Relaxed structures: amorphous Al52P27Si21 oxide

A learned potential made each cell by melting and quenching, and DFT then relaxed it at 0 K.

A cell of the glass, with its volume free (Al18O66P10Si7), relaxed in r2SCAN+rVV10:
101
Lattice="11.0923 0 0 0 11.0923 0 0 0 11.0923" pbc="T T T"
O 6.755 3.856 0.005
O 3.296 3.786 0.109
Si 7.911 8.992 0.314
Si 5.04 9.276 0.45
O 10.649 0.744 0.636
O 9.336 4.894 0.551
Al 10.815 8.622 0.658
O 3.886 1.49 0.791
O 0.788 4.93 0.972
O 6.49 9.047 1.116
O 9.22 8.93 1.164
P 3.318 2.822 1.314
Al 7.882 4.502 1.264
O 3.857 9.25 1.51
O 1.917 2.578 1.805
O 8.432 0.997 2.082
Si 10.142 1.148 2.089
O 7.278 5.934 2.117
O 0.341 7.963 2.096
Al 0.635 3.703 2.238
O 10.344 2.714 2.38
O 4.252 3.309 2.41
O 5.116 7.066 2.447
O 7.53 3.328 2.504
Al 3.765 8.102 2.84
P 7.583 1.893 3.014
O 6.159 1.354 3.114
P 6.324 6.493 3.118
O 10.749 0.222 3.258
O 2.448 7.088 3.266
Si 0.92 7.474 3.472
Al 4.704 2.19 3.727
O 1.101 4.177 3.906
O 8.871 9.366 3.883
O 5.732 5.354 4.024
O 6.997 7.468 4.068
O 3.346 1.302 4.22
Al 10.396 10.025 4.314
O 8.255 1.91 4.378
O 0.096 6.339 4.401
O 0.694 8.797 4.44
O 4.154 8.797 4.434
Si 7.882 8.623 4.866
P 0.282 4.885 4.971
O 5.221 3.229 5.079
O 10.012 4.23 5.131
P 5.938 4.523 5.344
Al 8.691 3.144 5.524
O 6.812 9.684 5.466
O 7.412 4.361 5.596
Al 3.272 0.653 5.77
P 3.57 8.772 5.829
O 8.704 7.898 6.037
O 2.599 10.047 5.977
O 10.578 10.002 6.13
O 4.913 0.352 6.239
O 2.537 7.732 6.183
Al 1.077 8.979 6.194
O 0.947 4.949 6.354
O 5.306 5.335 6.459
Si 5.836 10.216 6.623
O 4.725 8.915 6.841
O 8.678 2.176 6.935
O 2.165 1.254 7.001
Al 9.722 8.764 7.129
O 0.308 8.296 7.678
Al 0.883 4.282 8.014
O 6.618 10.457 7.984
Al 5.715 5.565 8.141
O 10.639 3.262 8.245
Si 9.452 2.217 8.319
P 2.348 1.765 8.422
O 2.301 3.288 8.365
O 7.06 6.631 8.382
O 8.886 8.391 8.61
O 6.115 3.924 8.709
O 4.276 6.269 8.846
O 9.814 0.787 8.945
O 3.76 1.379 8.896
O 9.306 5.983 9.246
P 8.287 7.095 9.17
O 2.577 8.108 9.224
O 1.377 1.14 9.412
O 8.339 2.895 9.421
Al 0.814 8.257 9.364
O 0.943 5.191 9.53
Al 6.779 11.003 9.563
P 6.896 3.171 9.768
P 3.663 7.237 9.848
O 6.251 1.694 9.895
Al 11.033 0.332 10.121
O 0.354 9.692 10.345
Al 4.555 1.139 10.375
O 4.81 8.127 10.369
O 7.984 10.281 10.464
O 5.218 10.611 10.544
O 0.009 7.297 10.607
O 7.762 7.54 10.567
Al 10.544 5.584 10.653
Al 2.079 5.029 10.913
O 3.069 6.477 11.019

A cell of the glass, with its volume free (Al19O67P9Si8), relaxed in r2SCAN+rVV10:
103
Lattice="11.0769 0 0 0 11.0769 0 0 0 11.0769" pbc="T T T"
O 9.184 0.741 0.064
P 0.868 5.161 0.074
O 1.753 6.294 0.549
O 6.028 6.387 0.558
O 3.609 10.363 0.577
O 4.026 4.807 0.746
Si 5.199 10.232 0.66
O 5.825 2.647 1.013
O 10.191 8.855 1.089
O 0.424 4.393 1.313
P 4.838 5.961 1.368
P 9.133 7.748 1.421
O 1.605 8.859 1.573
Al 9.562 0.825 1.72
Al 4.641 3.543 1.881
O 3.989 7.119 1.859
Al 2.227 7.189 1.916
O 0.016 0.019 2.028
O 7.926 8.503 1.964
O 9.631 2.522 2.114
O 9.718 6.615 2.135
O 5.781 10.306 2.145
Si 0.181 9.531 2.163
O 7.932 4.294 2.644
O 5.346 5.077 2.611
O 3.677 2.464 2.774
O 8.316 0.189 3.012
Al 0.565 4.669 3.024
Al 7.189 9.766 2.96
P 9.043 3.418 3.185
O 1.608 6.191 3.301
O 1.609 3.443 3.641
O 10.892 9.003 3.65
Al 6.809 5.175 3.71
O 10.131 4.286 3.816
P 2.805 2.621 4.045
O 7.006 6.794 4.068
O 8.482 2.466 4.274
Si 8.028 0.906 4.518
O 2.337 1.271 4.55
O 7.159 9.461 4.649
O 6.426 0.895 4.917
Si 2.051 6.517 4.934
O 3.427 7.334 4.861
O 6.518 4.092 4.959
O 3.681 3.354 5.065
Si 0.471 8.94 5.148
O 1.725 9.875 5.175
Al 7.192 7.887 5.33
O 0.792 7.399 5.445
O 4.377 10.083 5.53
O 9.019 0.43 5.666
Al 2.704 0.064 5.829
O 1.986 5.182 5.771
Si 5.417 0.198 6.018
Al 4.167 8.387 6.048
O 8.651 7.537 6.321
O 4.087 1.157 6.416
O 10.491 9.277 6.398
Al 7.034 4.039 6.559
O 5.825 7.817 6.58
Al 4.191 2.907 6.675
O 8.699 3.531 7.033
O 5.896 2.794 7.195
P 9.437 8.435 7.248
Al 9.221 0.042 7.306
O 6.137 0.025 7.433
O 1.83 0.138 7.442
Al 1.677 4.864 7.438
O 6.474 5.42 7.362
O 3.198 8.454 7.465
O 11.058 4.338 7.551
O 2.945 3.521 7.85
O 8.602 9.567 7.818
Si 6.035 6.806 7.935
P 9.663 4.053 8.118
Al 6.645 1.515 8.182
O 8.315 1.114 8.355
O 2.064 6.227 8.395
O 10.14 7.707 8.376
O 10.646 0.439 8.475
O 8.95 5.278 8.668
O 4.641 6.724 8.745
Si 3.127 7.394 8.686
P 1.131 0.324 8.757
O 7.152 7.34 8.987
O 9.862 3.072 9.282
O 1.5 1.641 9.416
Al 2.621 2.969 9.53
Al 9.46 1.43 9.641
Al 9.492 6.614 9.599
O 6.45 2.434 9.684
O 1.294 10.299 9.792
O 2.878 8.101 10.101
O 1.64 4.198 10.251
O 4.041 2.352 10.361
O 10.787 5.793 10.42
Al 6.773 7.663 10.647
P 5.486 1.995 10.757
O 5.694 0.492 10.855
O 5.867 9.053 10.897
Al 2.356 9.468 10.943
O 8.588 7.372 11.016

A cell of the glass, with its volume free (Al18O66P10Si7), relaxed in r2SCAN+rVV10:
101
Lattice="10.8283 0 0 0 10.8283 0 0 0 10.8283" pbc="T T T"
O 2.506 2.142 0
P 1.547 9.231 0.09
O 4.688 7.813 0.285
O 8.028 4.952 0.407
O 0.432 8.224 0.368
O 1.058 10.652 0.361
O 10.735 5.313 0.55
Al 1.624 4.937 0.621
O 2.922 6.094 0.578
O 8.849 7.148 0.633
Si 9.602 8.627 0.776
Al 1.391 1.346 1.076
O 2.674 8.955 1.066
O 8.285 2.521 1.242
O 5.839 9.745 1.23
O 10.659 1.976 1.412
O 8.333 9.671 1.512
Al 9.3 5.579 1.598
Al 3.103 7.41 1.84
O 1.865 3.901 1.973
P 9.487 2.483 2.221
P 7.025 9.34 2.216
O 10.101 8.396 2.439
O 6.942 7.837 2.451
O 2.18 1.424 2.712
O 9.745 3.941 2.681
O 4.317 6.837 2.837
O 1.524 7.219 2.761
Si 2.543 3.009 3.079
O 4.142 3.221 3.09
P 0.568 8.29 3.249
O 6.066 1.645 3.268
O 8.894 6.044 3.319
O 1.192 9.666 3.263
O 9.218 1.598 3.418
O 6.776 10.076 3.487
O 3.958 10.195 3.74
Al 2.393 10.799 3.837
Al 7.605 7.127 3.921
P 5.191 2.576 4.085
Al 5.418 0.134 4.219
Al 4.564 6.461 4.45
O 2.011 3.289 4.598
Al 9.567 4.922 4.586
O 5.836 3.736 4.743
O 6.348 6.166 4.671
O 0.119 7.894 4.683
O 8.317 8.357 4.9
O 0.465 5.118 4.995
O 3.039 5.544 4.951
O 4.511 1.598 5.056
Al 8.743 1.89 5.113
O 8.435 3.621 5.103
O 1.509 0.529 5.25
P 1.878 4.658 5.362
O 4.381 7.922 5.419
Si 9.714 8.555 5.601
O 10.132 10.13 5.598
O 7.429 0.915 5.695
Al 6.995 4.74 5.666
O 8.68 5.786 6.047
P 0.288 0.381 6.137
O 10.241 1.634 6.104
O 5.635 9.994 6.14
P 4.712 8.744 6.625
O 1.965 4.372 6.852
Si 6.807 0.134 6.951
O 6.142 4.902 7.128
O 9.813 7.894 7.062
O 3.438 9.383 7.138
Si 9.14 6.46 7.49
O 0.783 10.757 7.501
O 5.497 7.913 7.626
O 7.791 10 7.751
O 6.065 1.199 7.939
Al 5.799 6.185 8.15
Al 2.333 10.209 8.193
O 10.252 5.632 8.274
Al 2.746 4.609 8.392
O 7.869 6.626 8.521
O 3.838 5.962 8.63
O 2.962 0.89 8.727
O 3.693 3.229 8.882
Si 6.296 1.499 9.525
O 1.983 9.087 9.471
Al 7.984 9.852 9.469
Al 10.596 4.689 9.644
P 3.473 1.949 9.658
O 1.532 4.515 9.686
O 4.842 9.894 9.694
O 6.892 2.988 9.81
O 9.535 3.334 9.814
O 5.94 5.959 9.948
O 7.301 0.453 10.16
O 6.89 8.484 10.182
O 9.454 9.377 10.168
O 4.83 1.589 10.287
Al 4.265 6.323 10.299
Al 7.557 6.604 10.308
Si 8.18 3.406 10.657
P 5.489 9.034 10.678

A cell of the glass, with its volume free (Al19O67P9Si8), relaxed in r2SCAN+rVV10:
103
Lattice="11.0681 0 0 0 11.0681 0 0 0 11.0681" pbc="T T T"
P 0.701 2.062 0.044
O 10.958 6.983 0.086
Si 3.414 8.905 0.061
O 1.613 3.25 0.294
O 8.27 5.574 0.351
O 6.53 7.716 0.393
Al 6.91 0.159 0.466
Al 8.719 1.954 0.501
O 4.022 1.915 0.628
O 10.378 2.41 0.584
O 1.165 0.785 0.753
O 1.88 8.567 0.778
Al 0.735 10.123 0.831
Si 1.073 7.082 1.109
O 2.056 5.871 1.234
Al 2.645 4.272 1.318
O 4.388 4.733 1.293
O 4.323 8.602 1.415
Al 7.407 6.577 1.518
P 5.873 8.522 1.537
O 6.333 9.984 1.462
O 7.408 1.382 1.632
Al 3.967 2.04 2.313
O 8.9 7.27 2.264
O 6.567 5.236 2.394
O 0.082 9.887 2.417
P 5.202 4.635 2.58
O 0.362 7.213 2.626
O 5.52 3.037 2.711
O 2.794 3.305 2.836
O 6.33 7.794 2.761
O 8.697 3.093 2.897
O 10.074 5.177 2.942
Al 7.102 2.292 3.068
P 10.037 6.779 3.082
O 3.932 0.812 3.494
O 10.731 1.023 3.824
P 9.353 4.1 3.831
Si 0.242 10.595 3.83
O 4.445 4.967 3.853
O 1.791 10.58 4.337
O 9.89 7.083 4.547
O 8.224 4.777 4.582
Si 2.9 0.636 4.705
O 6.799 1.767 4.69
O 10.417 3.531 4.739
Al 3.216 3.735 4.655
O 2.053 2.061 4.949
Al 0.286 2.061 5.053
O 10.488 9.865 5.105
O 1.956 4.663 5.651
O 4.282 3.057 5.849
Al 10.336 8.208 5.791
O 8.327 0.423 6.017
O 3.668 0.193 6.062
P 7.336 1.557 6.101
Al 7.809 4.545 6.25
O 0.799 7.821 6.395
Al 9.821 10.823 6.524
O 11.017 1.227 6.567
O 8.013 2.843 6.58
O 6.306 5.133 6.793
O 8.993 8.816 6.789
O 9.093 5.404 7.015
O 6.255 1.194 7.128
P 1.76 4.682 7.161
O 3.343 8.205 7.258
Al 4.073 2.807 7.52
O 0.21 4.39 7.496
Si 1.862 7.702 7.599
Si 3.474 10.905 7.618
O 2.07 6.008 7.799
O 2.459 3.536 7.858
O 6.551 8.016 7.956
O 1.939 10.795 7.99
P 10.097 5.241 8.129
Si 7.967 8.701 8.082
O 4.778 10.041 8.134
Al 0.571 0.752 8.192
P 5.786 5.074 8.238
Al 4.754 7.992 8.337
O 10.191 10.815 8.272
Al 6.154 0.043 8.472
O 3.901 1.268 8.537
O 5.196 3.695 8.526
O 4.799 6.16 8.465
O 10.55 6.564 8.566
O 7.679 10.278 8.562
O 1.263 8.273 8.968
O 7.037 5.191 9.155
O 9.522 4.4 9.275
O 9.016 8.464 9.351
O 0.626 1.794 9.598
Al 10.784 7.967 9.734
Al 9.312 10.262 9.707
O 4.044 8.093 9.955
O 5.851 0.477 10.168
Si 8.119 4.574 10.223
Al 4.104 0.853 10.379
O 7.821 3.063 10.619
O 10.739 9.683 10.613
O 8.548 0.31 10.833
O 3.237 10.468 10.807

A cell of the glass, with its volume free (Al18O66P10Si7), relaxed in r2SCAN+rVV10:
101
Lattice="11.0104 0 0 0 11.0104 0 0 0 11.0104" pbc="T T T"
O 8.963 9.265 0.102
O 4.185 4.142 0.314
O 6.501 10.31 0.377
O 1.192 5.717 0.454
O 6.393 7.677 0.451
O 6.113 2.627 0.851
Al 7.857 2.185 1.065
O 1.647 2.689 1.169
P 0.545 1.634 1.334
Al 8.853 5.26 1.26
Si 2.416 10.492 1.315
Al 3.011 3.696 1.493
O 3.66 0.46 1.573
O 8.11 0.512 1.815
O 8.496 3.625 1.817
P 7.076 10.427 1.784
P 6.804 7.526 1.934
O 1.095 0.327 1.96
O 7.904 6.521 2.049
O 10.355 5.22 2.173
O 2.521 9.181 2.221
O 10.469 2.111 2.258
Al 0.982 5.834 2.262
O 7.488 8.965 2.264
O 2.557 5.035 2.586
O 5.576 7.202 2.727
O 6.008 10.792 2.804
O 3.921 2.978 2.861
Al 10.021 3.674 3.021
Al 3.805 1.224 3.091
O 1.046 7.26 3.206
Si 2.144 8.37 3.582
Al 3.473 4.344 3.935
O 0.531 3.853 3.969
O 7.246 1.981 4.145
O 2.403 1.096 4.178
O 3.48 7.806 4.237
Al 6.409 0.47 4.385
O 8.935 3.828 4.398
Al 5.074 7.115 4.549
O 4.782 1.015 4.59
O 1.277 9.438 4.584
O 4.814 5.152 4.728
O 6.812 7.824 4.71
O 9.164 8.781 4.899
P 8.01 2.896 5.126
Al 1.318 0.185 5.203
O 2.713 3.445 5.311
O 7.172 10.233 5.326
P 7.726 8.795 5.402
Si 1.006 3.532 5.456
Al 3.522 1.768 5.598
Al 10.808 8.905 5.611
O 0.609 1.981 5.906
O 7.029 3.743 5.929
O 8.813 1.941 5.988
O 10.837 10.663 6.118
Al 5.367 4.174 6.189
O 4.946 7.299 6.347
O 2.729 0.345 6.449
O 0.619 4.605 6.554
O 0.186 7.565 6.556
Al 10.212 1.218 6.718
O 4.727 2.545 6.708
O 7.781 8.407 6.893
O 2.709 6.346 7.041
Al 0.952 6.184 7.214
P 4.179 6.514 7.4
O 4.846 5.127 7.536
P 2.87 10.994 7.97
O 2.71 9.498 8.118
O 7.076 1.377 8.172
Al 5.406 1.74 8.171
O 4.266 0.409 8.355
O 9.781 1.403 8.368
Si 7.716 7.79 8.373
O 7.39 6.218 8.461
O 1.723 0.757 8.61
O 8.245 3.694 8.584
O 4.308 7.226 8.735
Si 8.374 2.052 8.895
O 9.224 7.953 8.942
O 0.636 6.024 8.992
O 6.721 8.787 9.153
Al 3.318 8.496 9.44
O 10.8 9.717 9.404
Si 7.783 4.968 9.451
O 5.033 2.676 9.573
Al 0.724 0.084 9.901
P 9.88 8.731 10.112
O 2.108 7.613 10.233
O 6.395 4.614 10.323
P 0.95 6.672 10.315
O 8.329 1.92 10.475
O 4.435 9.223 10.496
O 8.821 5.442 10.566
Si 5.979 8.989 10.551
P 5.447 3.475 10.78
O 10.752 7.58 10.807
O 2.006 10.293 10.799
O 0.039 1.295 10.953

A cell of the glass, with its volume free (Al19O67P9Si8), relaxed in r2SCAN+rVV10:
103
Lattice="11.3236 0 0 0 11.3236 0 0 0 11.3236" pbc="T T T"
O 5.424 0.966 0.027
O 8.772 9.196 0.249
Al 10.788 3.743 0.285
O 4.242 3.691 0.434
Al 3.892 0.351 0.483
O 9.923 2.291 0.587
O 6.76 4.687 0.554
O 1.546 9.328 0.586
Al 2.675 3.049 0.803
O 1.746 6.08 0.783
O 4.593 6.233 0.919
Si 5.239 4.78 1.064
O 8.387 0.391 1.306
O 10.835 5.101 1.381
Si 9.109 10.124 1.503
O 10.658 10.319 1.716
P 0.625 6.051 1.805
O 0.067 7.436 2.028
Al 0.548 9.138 2.039
O 3.751 0.03 2.173
O 6.811 2.427 2.493
O 2.405 3.176 2.462
O 5.268 4.37 2.726
O 8.342 9.598 2.77
Al 7.709 0.973 3.029
O 1.202 5.484 3.116
P 5.768 3.076 3.379
O 5.498 8.445 3.467
O 6.404 11.142 3.49
Al 4.663 0.3 3.573
Si 1.604 3.902 3.615
Al 6.911 9.426 3.671
O 4.728 2.079 3.814
O 0.767 9.205 3.834
O 0.231 3.13 3.927
O 2.983 8.432 4.168
O 8.529 1.657 4.364
Si 4.462 7.83 4.503
O 6.38 3.659 4.738
O 4.388 6.267 4.815
O 2.435 4.282 4.937
P 1.609 8.558 4.92
O 7.04 6.275 4.984
O 7.624 8.741 5.145
O 4.298 10.883 5.19
Al 5.672 5.258 5.367
O 1.242 7.15 5.364
Al 10.788 3.205 5.451
Al 7.828 2.673 5.613
O 9.146 3.935 5.646
O 9.297 6.943 5.664
P 7.828 7.365 5.716
Al 1.687 5.513 5.905
O 4.745 8.536 6.004
O 6.699 1.268 6.202
O 0.082 4.813 6.179
O 1.675 9.429 6.172
Al 9.797 5.422 6.395
P 4.658 10.023 6.382
O 10.917 1.941 6.591
O 6.14 10.297 6.846
O 5.534 4.835 7.096
O 7.3 7.349 7.171
P 6.837 0.299 7.327
O 7.453 3.267 7.36
O 2.512 5.581 7.441
O 8.3 11.225 7.54
O 1.744 0.63 7.645
O 3.809 10.201 7.598
Al 2.037 10.253 7.729
Si 0.219 1.131 7.803
O 10.747 11.019 8.009
P 6.321 3.963 8.063
O 9.442 5.842 8.093
Al 7.837 6.49 8.553
O 6.254 0.634 8.667
O 2.323 3.41 8.72
Si 9.353 10.767 8.73
P 2.207 4.934 8.785
O 5.476 3.112 8.984
O 9.141 9.217 9.018
O 7.067 4.937 9.096
O 0.095 1.874 9.239
O 0.763 5.325 9.178
O 1.618 9.624 9.34
Al 10.489 5.826 9.546
O 3.203 5.43 9.809
Al 1.614 2.304 9.913
Al 6.015 1.746 10.009
O 9.107 0.308 10.092
O 7.868 7.226 10.079
Si 9.099 8.239 10.333
O 10.439 7.35 10.367
O 9.597 4.545 10.472
O 3.045 7.962 10.465
O 7.663 2.39 10.604
P 2.408 9.322 10.637
Al 7.854 4.233 10.665
O 3.526 10.33 10.767
O 2.691 1.549 11.132
O 1.143 3.446 11.238
Al 3.213 6.442 11.229
Si 8.815 1.363 11.278
